Relaxed point defects in AcCsTa2O7 (P4/mmm)

Each is one defect in a periodic cell, named by the atoms that it adds and removes. Nearby atoms may have rearranged, and its site needn't be the most stable one. Unless it was free, the lattice is the bulk crystal's, which may come from another functional.

Ac in place of one O atom (Ac9Cs8O55Ta16, charge +3), loosely relaxed in r2SCAN:
88
Lattice="7.833 7.833 0 -7.833 7.833 0 0 0 11.5093" pbc="T T T"
O -1.836 2.001 0.036
O 1.836 2.001 0.036
O -5.811 5.883 0.018
O 5.81 5.884 0.017
O -3.923 9.738 1.839
O 3.922 9.738 1.839
O 0 13.693 1.845
O -1.901 3.938 1.946
O 1.9 3.938 1.946
O -3.884 5.889 1.947
O 0 5.895 1.901
O 3.883 5.889 1.947
O -6.004 7.836 1.902
O -1.938 7.839 1.918
O 1.937 7.839 1.917
O 6.003 7.836 1.902
O -2.012 11.725 1.89
O 2.011 11.725 1.89
O 0 9.827 1.998
Ta -1.973 2.03 2.183
Ta 1.972 2.03 2.183
Ta -5.816 5.816 2.171
Ta 5.815 5.816 2.17
Ta -1.955 9.774 2.335
Ta 1.954 9.774 2.335
Ta -1.924 5.917 2.359
Ta 1.923 5.917 2.359
Ac 0 15.613 3.848
O -1.645 1.83 3.974
O 1.644 1.83 3.975
O -1.79 13.842 3.984
O 1.789 13.842 3.984
O -1.922 5.913 4.133
O 1.92 5.914 4.134
O -2.037 9.792 4.11
O 2.036 9.791 4.11
Cs -3.915 3.951 5.694
Cs 0 3.972 5.735
Cs 3.915 3.951 5.694
Cs -3.874 7.843 5.737
Cs 3.874 7.843 5.737
Cs 0 11.682 5.735
Cs 0 7.859 5.765
Cs 0 0.041 7.074
O -1.97 5.877 7.342
O 1.97 5.877 7.342
O -2.046 9.844 7.365
O 2.046 9.844 7.365
O -5.744 9.856 7.385
O 5.745 9.855 7.385
O 1.989 13.65 7.399
O -1.988 13.65 7.399
Ta -1.951 5.895 9.116
Ta 1.951 5.895 9.116
Ta -1.96 9.798 9.139
Ta 1.96 9.798 9.139
Ta -1.996 2.004 9.16
Ta 1.996 2.004 9.16
Ta -5.844 5.85 9.181
Ta 5.844 5.851 9.181
O 0 1.951 9.451
O 0 5.9 9.535
O -5.871 7.846 9.541
O -1.979 7.844 9.528
O 1.978 7.844 9.529
O 5.871 7.846 9.54
O 0 9.804 9.474
O -1.957 3.937 9.581
O 1.957 3.937 9.581
O -3.905 5.871 9.571
O 3.904 5.872 9.571
O -1.969 11.749 9.62
O 1.969 11.749 9.62
O 0 13.72 9.571
O -3.918 9.81 9.671
O 3.917 9.809 9.671
Ac -0.001 0.026 11.412
Ac -0.001 4.007 11.442
Ac -3.897 3.94 11.457
Ac 3.898 3.94 11.457
O -1.974 5.897 11.492
O 1.974 5.897 11.492
Ac -3.841 7.824 11.467
Ac -0.002 7.849 11.476
Ac 3.843 7.824 11.467
O -1.877 9.767 11.49
O 1.877 9.767 11.49
Ac -0.001 11.673 11.471

Ac in place of one O atom (Ac9Cs8O55Ta16, charge +5), loosely relaxed in r2SCAN:
88
Lattice="7.833 7.833 0 -7.833 7.833 0 0 0 11.5093" pbc="T T T"
O -1.954 5.879 0.038
O 1.956 5.887 0.005
O 5.844 5.91 0.002
O -5.847 9.784 0.026
O 1.983 9.776 0.018
O 5.845 9.782 0.003
O -5.936 6.004 0.103
O -2.103 9.846 0.107
Ta 1.903 2.015 1.876
O -1.972 3.905 1.923
O 0.008 5.899 1.934
O 3.9 5.888 1.945
O -3.938 5.982 1.89
O 5.85 7.847 1.949
O -2.077 7.853 1.9
O -0.001 9.806 1.93
O 1.934 11.748 1.933
O -0.011 1.969 1.985
O 1.93 3.927 2
O 1.941 7.846 1.953
O 3.903 9.815 1.971
O -1.981 11.794 1.99
O -0.045 13.735 1.996
O -5.845 7.914 2.15
Ta -1.901 5.814 2.175
O -4.002 9.77 2.171
Ta -1.902 9.87 2.241
Ta 1.879 13.65 2.24
Ta 1.974 5.917 2.387
Ta 5.826 5.922 2.424
Ta 1.971 9.778 2.385
Ta 5.835 9.774 2.384
Ac -3.831 7.746 3.861
O -5.652 6.046 4.044
O -2.158 6.06 3.995
O -2.126 9.568 4.046
O -1.955 1.966 4.154
O 1.953 5.883 4.156
O 5.812 5.929 4.191
O 1.938 9.8 4.153
Cs -0.109 4.026 5.74
Cs 0.002 11.747 5.708
Cs 3.967 4.084 5.803
Cs 7.666 7.782 5.805
Cs 0.073 7.88 5.782
Cs 3.863 7.887 5.803
Cs 3.871 11.677 5.782
Cs -3.915 7.834 7.06
O 1.863 2.044 7.288
O -1.946 13.694 7.339
O -1.928 2.013 7.369
O -1.926 5.841 7.383
O 1.917 5.861 7.366
O -1.899 9.875 7.411
O 1.863 9.88 7.404
O 1.88 13.659 7.411
Ta 1.901 2.015 9.061
Ta 1.948 5.899 9.134
Ta 5.853 5.898 9.106
Ta 5.853 9.804 9.137
Ta -1.943 5.86 9.156
Ta -1.954 9.85 9.179
Ta 1.932 9.818 9.17
Ta 1.9 13.705 9.181
O 3.904 5.887 9.536
O 5.866 7.846 9.528
O -5.884 7.875 9.521
O 1.927 7.852 9.549
O -3.958 9.799 9.51
O 3.899 9.823 9.538
O -0.001 1.983 9.626
O -1.97 3.934 9.612
O 1.935 3.92 9.609
O -3.934 5.907 9.571
O -0.015 5.888 9.606
O -1.99 7.852 9.565
O -1.975 11.781 9.617
O -0.032 13.724 9.613
O -0.033 9.821 9.69
O 1.929 11.781 9.679
Ac -0.065 3.987 11.42
Ac -3.869 7.785 11.383
Ac 3.968 4.094 11.454
Ac 7.657 7.78 11.457
Ac 0.078 7.855 11.486
Ac 3.885 7.869 11.493
Ac 3.892 11.669 11.487
Ac -0.021 11.776 11.497

Ac in place of one O atom (Ac9Cs8O55Ta16, charge +4, atomic moments summing to 0.8 μB), loosely relaxed in r2SCAN:
88
Lattice="7.833 7.833 0 -7.833 7.833 0 0 0 11.5093" pbc="T T T"
O -1.961 5.881 0.028
Ac 0.079 7.854 0.002
Ac 3.881 7.869 0.016
O -5.835 9.769 0.009
O 1.987 9.771 0.01
Ac 3.893 11.67 0.001
Ac -0.025 11.776 0.009
O -5.932 6.015 0.091
O -2.112 9.844 0.095
Ta 1.906 2.011 1.855
O -1.97 3.907 1.917
O 0.009 5.89 1.917
O 3.901 5.893 1.928
O -3.938 5.976 1.882
O 5.85 7.848 1.941
O -2.051 7.852 1.891
O -0.002 9.814 1.906
O 1.932 11.751 1.918
O -0.016 1.979 1.955
O 1.934 3.93 1.974
O 1.941 7.847 1.956
O 3.903 9.813 1.961
O -1.977 11.795 1.984
O -0.049 13.729 1.978
O -5.865 7.908 2.149
Ta -1.906 5.821 2.173
O -3.993 9.772 2.167
Ta -1.913 9.867 2.237
Ta 1.88 13.663 2.238
Ta 1.968 5.909 2.382
Ta 5.826 5.922 2.42
Ta 1.964 9.784 2.378
Ta 5.842 9.781 2.38
Ac -3.83 7.745 3.845
O -5.651 6.04 4.049
O -2.155 6.06 4.001
O -2.118 9.564 4.049
O -1.941 1.968 4.156
O 1.95 5.865 4.158
O 5.815 5.928 4.193
O 1.928 9.811 4.153
Cs -0.115 4.03 5.739
Cs -0.001 11.749 5.702
Cs 3.973 4.094 5.807
Cs 7.655 7.778 5.809
Cs 0.077 7.879 5.778
Cs 3.864 7.888 5.785
Cs 3.872 11.672 5.776
Cs -3.911 7.828 7.061
O 1.862 2.048 7.292
O -1.948 13.698 7.349
O -1.925 2.01 7.38
O -1.923 5.838 7.39
O 1.917 5.856 7.377
O -1.895 9.873 7.418
O 1.859 9.887 7.414
O 1.879 13.65 7.418
Ta 1.901 2.016 9.068
Ta 1.947 5.899 9.148
Ta 5.852 5.899 9.119
Ta -1.941 5.857 9.166
Ta 1.931 9.818 9.183
Ta 5.853 9.804 9.15
Ta -1.953 9.851 9.189
Ta 1.899 13.703 9.19
O 3.904 5.887 9.542
O 5.865 7.847 9.536
O -5.88 7.875 9.509
O 1.926 7.853 9.547
O -3.958 9.795 9.501
O 3.898 9.825 9.539
O 0 1.982 9.632
O -1.969 3.933 9.615
O 1.936 3.919 9.618
O -3.934 5.908 9.569
O -0.015 5.888 9.61
O -1.992 7.851 9.566
O -1.977 11.781 9.617
O -0.032 13.726 9.616
O -0.034 9.82 9.698
O 1.929 11.783 9.691
Ac -0.069 3.991 11.442
Ac -3.868 7.785 11.382
Ac 3.968 4.093 11.472
O 1.957 5.895 11.504
O 5.846 5.907 11.502
Ac 7.658 7.781 11.474
O 5.841 9.784 11.503

Ac in place of one Cs atom (Ac9Cs7O56Ta16, charge +2), loosely relaxed in r2SCAN:
88
Lattice="7.833 7.833 0 -7.833 7.833 0 0 0 11.5093" pbc="T T T"
O 2.04 2.04 0.035
O 5.796 5.798 0.032
Ac -0.004 7.832 0.003
O 5.791 9.865 0.033
O 2.035 13.623 0.033
O -0.001 1.956 1.752
O -5.876 7.831 1.753
O 5.874 7.831 1.759
O -0.001 13.706 1.755
O -0.001 5.879 1.888
O -1.953 7.831 1.891
O 1.951 7.831 1.882
O -0.001 9.783 1.883
O -1.946 3.897 2.062
O 1.943 3.897 2.068
O -3.936 5.886 2.063
O 3.933 5.885 2.063
O -3.936 9.776 2.069
O 3.933 9.776 2.069
O -1.946 11.766 2.062
O 1.943 11.766 2.069
Ta 1.93 1.93 2.275
Ta 5.901 5.9 2.277
Ta 5.901 9.763 2.276
Ta 1.93 13.733 2.276
Ta -1.955 5.877 2.365
Ta 1.953 5.878 2.366
Ta -1.954 9.785 2.364
Ta 1.952 9.784 2.365
O -1.585 1.587 4.057
O 1.583 1.583 4.056
O -1.916 5.914 4.145
O 1.911 5.922 4.145
O -1.91 9.745 4.144
O 1.905 9.735 4.143
O -1.587 14.074 4.059
O 1.585 14.078 4.058
Ac -7.831 7.832 5.304
Cs 0 4.024 5.743
Cs -3.806 7.835 5.741
Cs 3.81 7.834 5.744
Cs 0.001 11.642 5.739
Cs -3.917 3.917 5.792
Cs 3.917 3.918 5.792
Cs -0.002 7.833 5.763
O -1.776 1.783 7.336
O 1.77 1.773 7.335
O -6.06 6.066 7.335
O 6.055 6.055 7.336
O -1.94 5.896 7.364
O 1.939 5.902 7.364
O -1.935 9.777 7.364
O 1.935 9.771 7.364
Ta -1.939 1.939 9.121
Ta 1.936 1.937 9.12
Ta -5.896 5.896 9.119
Ta -1.959 5.874 9.145
Ta 1.958 5.875 9.145
Ta 5.894 5.894 9.121
Ta -1.959 9.792 9.145
Ta 1.957 9.792 9.145
O -1.948 3.897 9.478
O 1.946 3.896 9.472
O -3.937 5.886 9.478
O 3.935 5.885 9.48
O -3.937 9.779 9.473
O 3.935 9.78 9.475
O -1.948 11.769 9.479
O 1.946 11.769 9.472
O -0.001 1.948 9.648
O -0.001 5.879 9.604
O -5.886 7.833 9.648
O -1.954 7.833 9.599
O 1.952 7.833 9.606
O 5.883 7.833 9.64
O -0.001 9.786 9.607
O -0.001 13.717 9.645
Ac -3.915 3.915 11.493
Ac -0.001 3.936 11.494
O -2.029 5.806 11.506
O 2.027 5.798 11.506
Ac -3.893 7.834 11.494
Ac 3.896 7.834 11.494
Ac 7.829 7.832 11.473
O -2.034 9.858 11.506
O 2.033 9.865 11.506
Ac -3.915 11.748 11.493
Ac -0.001 11.726 11.494

Ac in place of one Ta atom (Ac9Cs8O56Ta15, charge -2), loosely relaxed in r2SCAN:
88
Lattice="7.833 7.833 0 -7.833 7.833 0 0 0 11.5093" pbc="T T T"
Ac 0.017 3.904 0.032
Ac 3.901 3.904 0.032
Ac -7.814 7.846 0.031
Ac -3.933 7.847 0.031
O -0.176 1.957 1.717
O 1.958 4.094 1.716
O -5.874 7.658 1.721
O -3.739 9.792 1.718
O -1.991 3.923 1.908
O -3.909 5.839 1.907
O -0.007 5.909 1.908
O 3.925 5.908 1.909
O -1.924 7.825 1.909
O 5.841 7.825 1.909
O 1.959 7.863 1.921
O 0.031 9.79 1.917
O 3.887 9.791 1.916
O 1.959 11.719 1.916
O -1.922 11.756 1.908
O -0.006 13.673 1.907
Ta -1.958 5.874 2.315
Ta 1.959 5.904 2.314
Ta -1.927 9.79 2.316
Ta 5.845 9.79 2.316
Ta -1.957 13.707 2.315
Ta 1.959 13.678 2.314
Ta 1.959 9.791 2.355
Ac 1.959 1.96 2.885
O -1.894 1.955 4.109
O 1.958 5.804 4.107
O -5.875 5.933 4.108
O -1.959 5.87 4.102
O -2.022 9.788 4.109
O 1.959 9.789 4.143
O -1.956 13.703 4.102
O -5.876 9.761 5.001
Cs -3.888 3.945 5.72
Cs -0.027 7.803 5.721
Cs 3.945 7.802 5.72
Cs -0.028 11.778 5.72
Cs 0.014 3.905 5.976
Cs 3.903 3.905 5.976
Cs -7.823 7.84 5.989
Cs -3.924 7.841 5.988
O 1.96 9.794 7.277
O -1.965 1.964 7.379
O -1.952 5.877 7.39
O 1.96 5.885 7.381
O 5.872 5.876 7.39
O -1.947 9.798 7.379
O 1.96 13.699 7.379
O 1.964 2.004 7.538
Ta 1.959 9.792 9.066
Ta -1.956 5.876 9.178
Ta 1.959 5.891 9.175
Ta 5.875 5.876 9.178
Ta -1.942 9.793 9.173
Ta 5.86 9.793 9.173
Ta 1.959 13.693 9.173
Ta 1.959 1.961 9.31
O 1.959 7.856 9.481
O 0.023 9.793 9.481
O 3.896 9.792 9.481
O 1.96 11.728 9.482
O -0.032 1.959 9.616
O -1.961 3.919 9.553
O 1.959 3.953 9.627
O -3.914 5.872 9.55
O 0 5.881 9.554
O 3.919 5.881 9.553
O -5.874 7.803 9.605
O -1.952 7.833 9.551
O 5.872 7.833 9.551
O -3.882 9.792 9.617
O -1.953 11.752 9.554
O -0.001 13.704 9.55
O 1.96 1.959 11.414
O 1.959 6.037 11.436
O -1.8 9.791 11.433
O 5.718 9.791 11.433
O 1.959 13.554 11.432
O -1.958 5.875 11.483
O 5.876 5.876 11.483
Ac 0.018 7.848 11.477
Ac 3.9 7.847 11.477
O 1.96 9.791 11.452
Ac 0.018 11.735 11.476
Ac 3.9 11.736 11.475

Ac in place of one Ta atom (Ac9Cs8O56Ta15, charge -1, atomic moments summing to 1 μB), loosely relaxed in r2SCAN:
88
Lattice="7.833 7.833 0 -7.833 7.833 0 0 0 11.5093" pbc="T T T"
Ac 0.028 3.889 0.009
Ac 3.891 3.89 0.009
Ac -7.801 7.861 0.011
Ac -3.946 7.86 0.011
O -0.111 1.959 1.768
O 1.959 4.028 1.761
O -5.873 7.722 1.774
O -3.804 9.792 1.765
O -1.98 3.921 1.904
O -3.91 5.851 1.903
O -0.005 5.897 1.901
O 3.923 5.896 1.902
O -1.936 7.827 1.903
O 1.959 7.846 1.931
O 5.853 7.827 1.903
O 0.014 9.79 1.926
O 3.904 9.791 1.926
O 1.959 11.736 1.925
O -1.934 11.754 1.904
O -0.005 13.685 1.902
Ta -1.958 5.874 2.31
Ta 1.959 5.876 2.307
Ta -1.956 9.791 2.309
Ta 1.959 9.791 2.336
Ta 5.873 9.791 2.31
Ta -1.957 13.707 2.31
Ta 1.959 13.705 2.309
Ac 1.96 1.964 2.949
O -1.837 1.955 4.102
O 1.958 5.744 4.098
O -1.958 5.87 4.099
O -5.875 5.989 4.102
O -2.081 9.788 4.101
O 1.959 9.79 4.128
O -1.958 13.703 4.099
O -5.874 9.788 5.206
Cs 0.005 7.836 5.695
Cs 3.914 7.836 5.696
Cs 0.005 11.745 5.695
Cs 3.913 11.745 5.695
Cs -0.085 4.003 6.001
Cs 4.003 4.003 6
Cs -3.829 7.746 5.998
Cs 7.748 7.747 5.999
O 1.96 9.796 7.317
O 1.96 1.967 7.397
O -1.954 5.881 7.4
O 1.96 5.928 7.372
O 5.875 5.881 7.4
O -1.905 9.794 7.371
O 5.824 9.794 7.371
O 1.96 13.656 7.37
Ta 1.959 9.793 9.106
Ta 1.96 1.96 9.211
Ta -1.957 5.877 9.192
Ta 1.959 5.896 9.165
Ta 5.876 5.877 9.191
Ta -1.938 9.792 9.163
Ta 5.856 9.792 9.163
Ta 1.959 13.689 9.163
O -0.021 1.961 9.532
O 1.96 3.94 9.536
O -5.873 7.812 9.528
O 1.959 7.854 9.528
O -3.893 9.793 9.533
O 0.021 9.793 9.529
O 3.898 9.792 9.529
O 1.96 11.731 9.531
O -1.96 3.917 9.557
O -3.917 5.873 9.557
O 0.002 5.878 9.559
O 3.916 5.879 9.558
O -1.954 7.836 9.559
O 5.874 7.836 9.559
O -1.954 11.75 9.557
O 0.003 13.707 9.558
O -5.875 9.788 11.31
O 1.959 5.969 11.448
O -1.867 9.793 11.447
O 5.786 9.793 11.448
O 1.959 13.623 11.448
O -1.958 5.874 11.482
Ac 0.009 7.84 11.489
Ac 3.909 7.84 11.489
O 1.959 9.789 11.492
Ac 0.009 11.743 11.489
Ac 3.909 11.744 11.489
O -1.957 13.707 11.481

Ta in place of one O atom (Ac8Cs8O55Ta17, charge +1), loosely relaxed in r2SCAN:
88
Lattice="7.833 7.833 0 -7.833 7.833 0 0 0 11.5093" pbc="T T T"
Ac 3.881 7.867 0.026
Ac 3.883 11.713 0.027
O -1.938 1.956 0.15
Ac -0.251 4.028 0.057
Ac 7.585 7.723 0.058
O 1.867 3.727 1.636
O -5.967 8.022 1.638
O -4.06 9.792 1.637
O -0.048 5.845 1.946
O 3.9 5.822 1.903
O -3.934 5.927 1.905
O -1.951 7.831 1.894
O -0.077 9.79 1.867
O 3.807 9.791 1.901
O -1.949 11.75 1.894
O -0.048 13.737 1.944
O -2.055 3.917 2.048
O 1.908 7.791 1.988
O 5.78 7.832 2.049
O 1.907 11.789 1.992
Ta 1.932 5.804 2.237
Ta -5.902 5.942 2.238
Ta -2.098 9.79 2.247
Ta -1.997 5.894 2.398
Ta 5.835 5.853 2.398
Ta 1.863 9.789 2.357
Ta 5.714 9.791 2.516
Ta 1.777 1.958 2.618
O -0.129 1.96 2.734
O 1.963 5.59 4.006
O -5.874 6.151 4.008
O -2.161 9.789 4.017
O 1.846 9.787 4.133
O -2.018 5.961 4.171
O -2.017 13.617 4.17
O -5.443 9.787 4.302
O 5.362 9.79 4.256
Cs -0.086 3.902 5.659
Cs 0.058 7.76 5.658
Cs 7.752 7.849 5.663
Cs 0.055 11.821 5.653
Cs -3.845 7.846 5.837
Cs -3.85 11.731 5.839
Cs 3.853 7.764 5.853
Cs 3.849 11.812 5.855
O 1.482 1.963 7.206
O -1.444 9.792 7.246
O -1.911 5.786 7.334
O 5.922 5.961 7.335
O 2.051 9.789 7.373
O -1.783 1.961 7.486
O 1.935 5.593 7.495
O -5.899 6.167 7.5
O -3.799 9.789 8.731
Ta -5.7 9.79 8.877
Ta -1.812 9.79 8.982
Ta -1.935 5.854 9.106
Ta 2.036 9.791 9.148
Ta -1.935 13.727 9.107
Ta -1.835 1.958 9.257
Ta 1.968 5.804 9.265
Ta -5.866 5.945 9.267
O -1.881 7.834 9.456
O 1.99 7.79 9.512
O -1.882 11.747 9.457
O 1.991 11.791 9.508
O -1.986 3.917 9.611
O 0 5.824 9.607
O 3.947 5.841 9.552
O -3.886 5.907 9.553
O 5.848 7.831 9.609
O 0.091 9.791 9.607
O 3.975 9.79 9.639
O -0.001 13.757 9.609
O 0.12 1.957 9.873
O 2.033 3.721 9.865
O -5.802 8.026 9.868
Ac -3.69 7.723 11.449
O -1.998 9.789 11.361
Ac -3.686 11.86 11.448
Ta 1.946 1.957 11.497
O -1.971 5.876 11.507
O 1.955 5.932 11.505
O 5.862 5.877 11.508
Ac 0.017 7.864 11.477
O 1.947 9.793 11.506
Ac 0.015 11.716 11.477
O 1.956 13.646 11.506

Ta in place of one O atom (Ac8Cs8O55Ta17, charge +3), loosely relaxed in r2SCAN:
88
Lattice="7.833 7.833 0 -7.833 7.833 0 0 0 11.5093" pbc="T T T"
Ac -3.845 7.786 0.002
Ac 3.843 7.79 0.001
O -1.88 13.687 0.004
O 1.883 13.694 0.004
O -1.722 2 0.17
O 1.718 1.987 0.166
O -3.872 5.748 1.92
O 3.877 5.761 1.917
O 0 5.982 1.901
O -2.016 7.847 1.914
O 2.013 7.848 1.916
O -0.002 9.719 1.929
O -3.907 9.832 1.919
O 3.904 9.826 1.923
O -1.835 11.767 1.939
O 1.836 11.765 1.935
O 1.769 3.927 2.048
O -5.73 7.787 1.977
O 5.756 7.791 1.958
Ta -1.998 2.032 2.124
Ta 1.992 2.026 2.112
O -1.76 3.927 2.061
O 0.003 14.126 2.191
Ta -1.933 9.804 2.349
Ta -5.798 5.862 2.388
Ta -1.928 5.922 2.375
Ta 1.928 5.92 2.372
Ta 5.802 5.862 2.381
Ta 1.929 9.804 2.351
Ta -0.005 0.427 3.07
O -1.36 1.581 3.914
O 1.336 1.587 3.905
O -1.936 5.942 4.149
O 1.937 5.934 4.146
O -1.977 9.8 4.124
O 1.971 9.802 4.126
O -5.796 5.86 4.169
O 5.8 5.873 4.161
Cs -3.947 3.964 5.743
Cs -0.002 3.962 5.662
Cs 3.949 3.968 5.741
Cs -3.879 7.828 5.689
Cs 3.878 7.828 5.689
Cs 0 11.704 5.728
Cs 0 7.854 5.792
Cs -0.002 15.55 6.391
O -5.791 9.83 7.307
O 5.791 9.826 7.308
O -5.777 5.861 7.367
O -2.001 5.861 7.364
O 2.002 5.857 7.365
O 5.776 5.863 7.367
O -2.042 9.795 7.391
O 2.04 9.799 7.39
Ta -1.974 1.984 9.07
Ta 1.973 1.985 9.069
Ta -5.851 5.87 9.138
Ta -1.964 5.881 9.134
Ta 1.964 5.881 9.136
Ta 5.851 5.87 9.138
Ta -1.974 9.789 9.162
Ta 1.972 9.79 9.162
O 0 1.949 9.46
O 0 5.873 9.525
O -0.001 9.812 9.527
O 0 13.732 9.46
O -1.971 3.904 9.586
O 1.97 3.903 9.59
O -3.917 5.887 9.621
O 3.917 5.888 9.622
O -1.967 7.83 9.573
O 1.966 7.83 9.57
O -5.874 7.864 9.565
O 5.873 7.864 9.569
O -1.983 11.759 9.561
O 1.981 11.759 9.564
O -3.956 9.79 9.673
O 3.955 9.79 9.671
Ac -0.002 15.611 11.309
Ac -0.002 4.081 11.432
O -1.954 5.856 11.502
O 1.954 5.861 11.502
Ac 0 7.869 11.504
O -1.945 9.809 11.497
O 1.946 9.806 11.496
Ac 0.001 11.721 11.473
Ac -3.837 11.808 11.471
Ac 3.836 11.807 11.47

Ta in place of one O atom (Ac8Cs8O55Ta17, charge +5), loosely relaxed in r2SCAN:
88
Lattice="7.833 7.833 0 -7.833 7.833 0 0 0 11.5093" pbc="T T T"
Ac -0.004 7.875 0.001
O -1.91 9.811 0.039
O 1.909 9.81 0.039
O -2.043 5.819 0.059
O 2.043 5.821 0.059
O -2.017 13.594 0.114
O 2.016 13.594 0.113
O -1.69 2.064 0.192
O 1.689 2.064 0.191
O -5.631 7.821 1.724
O 5.634 7.821 1.727
O 0 14.196 1.805
O 0 6.018 1.891
O -2.101 7.827 1.962
O 2.1 7.827 1.961
O 0 9.611 2.029
O -3.923 9.954 1.958
O 3.923 9.954 1.958
Ta -5.825 9.807 2.129
Ta 5.825 9.808 2.128
O -1.715 11.773 2.091
O 1.715 11.773 2.09
O -1.675 3.865 2.175
O 1.675 3.865 2.174
O -3.894 5.638 2.158
O 3.893 5.638 2.159
Ta -5.793 5.858 2.158
Ta 5.792 5.858 2.157
Ta -1.909 5.9 2.424
Ta 1.909 5.9 2.425
Ta -1.926 9.779 2.395
Ta 1.925 9.779 2.396
Ta -0.001 15.643 3.332
O -1.329 1.368 3.824
O 1.329 1.368 3.823
O -6.387 6.451 3.881
O 6.386 6.45 3.881
O -1.847 5.961 4.187
O 1.845 5.961 4.188
O -2.015 9.774 4.161
O 2.014 9.775 4.162
Cs -0.001 3.91 5.634
Cs -0.001 11.766 5.634
Cs -3.928 3.957 5.696
Cs 3.929 3.957 5.696
Cs -3.909 7.822 5.662
Cs 3.909 7.821 5.661
Cs -0.001 7.891 5.826
Cs 0.001 0.026 6.562
O -1.958 5.853 7.345
O 1.957 5.853 7.345
O -5.715 9.833 7.315
O 5.715 9.832 7.316
O -2.068 9.821 7.375
O 2.069 9.821 7.374
O -1.985 13.671 7.355
O 1.985 13.67 7.354
Ta -1.984 1.985 9.071
Ta 1.983 1.986 9.07
Ta -5.856 5.86 9.119
Ta -1.953 5.878 9.108
Ta 1.952 5.878 9.107
Ta 5.856 5.86 9.12
Ta -1.965 9.796 9.137
Ta 1.965 9.796 9.135
O 0 1.952 9.395
O 0 9.83 9.51
O -1.976 3.906 9.574
O 1.976 3.906 9.575
O -3.915 5.892 9.566
O 0 5.87 9.588
O 3.915 5.892 9.566
O -5.871 7.847 9.583
O -1.934 7.832 9.566
O 1.934 7.832 9.567
O 5.871 7.847 9.583
O -1.993 11.759 9.582
O 1.993 11.759 9.583
O 0 13.701 9.576
O -3.942 9.783 9.696
O 3.941 9.783 9.697
Ac -0.002 0.038 11.322
Ac -3.922 3.949 11.436
Ac 3.924 3.949 11.437
Ac -3.78 7.802 11.449
Ac 3.785 7.801 11.45
Ac -0.002 4.08 11.466
Ac -0.002 11.667 11.467

Ta in place of one O atom (Ac8Cs8O55Ta17, charge +7), loosely relaxed in r2SCAN:
88
Lattice="7.833 7.833 0 -7.833 7.833 0 0 0 11.5093" pbc="T T T"
O -1.935 9.836 0.039
O 1.935 9.836 0.039
O -2.074 5.811 0.065
O 2.073 5.811 0.065
O -5.724 5.92 0.162
O 5.723 5.921 0.162
O -1.666 2.061 0.315
O 1.665 2.061 0.315
O -6.492 7.894 1.83
O 6.491 7.894 1.83
O 0 13.445 1.762
O 0 5.803 1.894
O -1.813 7.854 1.908
O 1.812 7.853 1.909
O -3.93 9.533 2.046
O 3.93 9.533 2.046
O 0 9.993 2.004
O -2.213 11.745 2.1
O 2.213 11.745 2.1
O -2.015 3.897 2.226
O 2.013 3.897 2.225
O -3.945 6.137 2.192
O 3.944 6.136 2.192
Ta -5.742 9.837 2.212
Ta 5.741 9.837 2.213
Ta -1.987 13.626 2.157
Ta 1.987 13.626 2.157
Ta -1.923 5.939 2.437
Ta 1.923 5.939 2.437
Ta -1.901 9.76 2.408
Ta 1.9 9.76 2.408
Ta 0 15.606 3.357
O -1.261 1.465 3.85
O 1.26 1.465 3.85
O -1.367 14.28 3.898
O 1.366 14.28 3.898
O -1.837 6.007 4.191
O 1.836 6.006 4.191
O -1.948 9.744 4.168
O 1.947 9.745 4.169
Cs -3.926 3.946 5.676
Cs 3.926 3.947 5.676
Cs 0 3.983 5.65
Cs -3.868 7.826 5.666
Cs 3.868 7.827 5.666
Cs 0 11.71 5.703
Cs 0 7.877 5.868
Cs 0 0.03 6.553
O -1.957 5.845 7.327
O 1.957 5.845 7.327
O -5.741 9.86 7.267
O 5.741 9.86 7.266
O -1.999 13.647 7.287
O 1.999 13.647 7.287
O -2.091 9.848 7.378
O 2.091 9.848 7.378
Ta -1.985 1.989 9.014
Ta 1.985 1.989 9.015
Ta -5.841 5.854 9.041
Ta 5.841 5.854 9.041
Ta -1.955 5.87 9.08
Ta 1.955 5.87 9.08
Ta -1.979 9.797 9.13
Ta 1.978 9.796 9.13
O 0 1.919 9.42
O -3.918 5.849 9.538
O 3.918 5.849 9.538
O -5.848 7.84 9.507
O 5.847 7.84 9.507
O 0 9.785 9.491
O 0 13.697 9.528
O -1.935 3.897 9.576
O 1.935 3.897 9.577
O 0 5.901 9.592
O -1.983 7.826 9.563
O 1.982 7.827 9.562
O -1.972 11.774 9.604
O 1.972 11.774 9.605
O -3.965 9.804 9.687
O 3.965 9.804 9.687
Ac 0 15.633 11.201
Ac -3.919 3.937 11.403
Ac 3.918 3.937 11.403
Ac 0 4.092 11.417
Ac -3.767 7.772 11.432
Ac 3.765 7.772 11.432
Ac 0 11.644 11.404
Ac 0.001 7.855 11.475
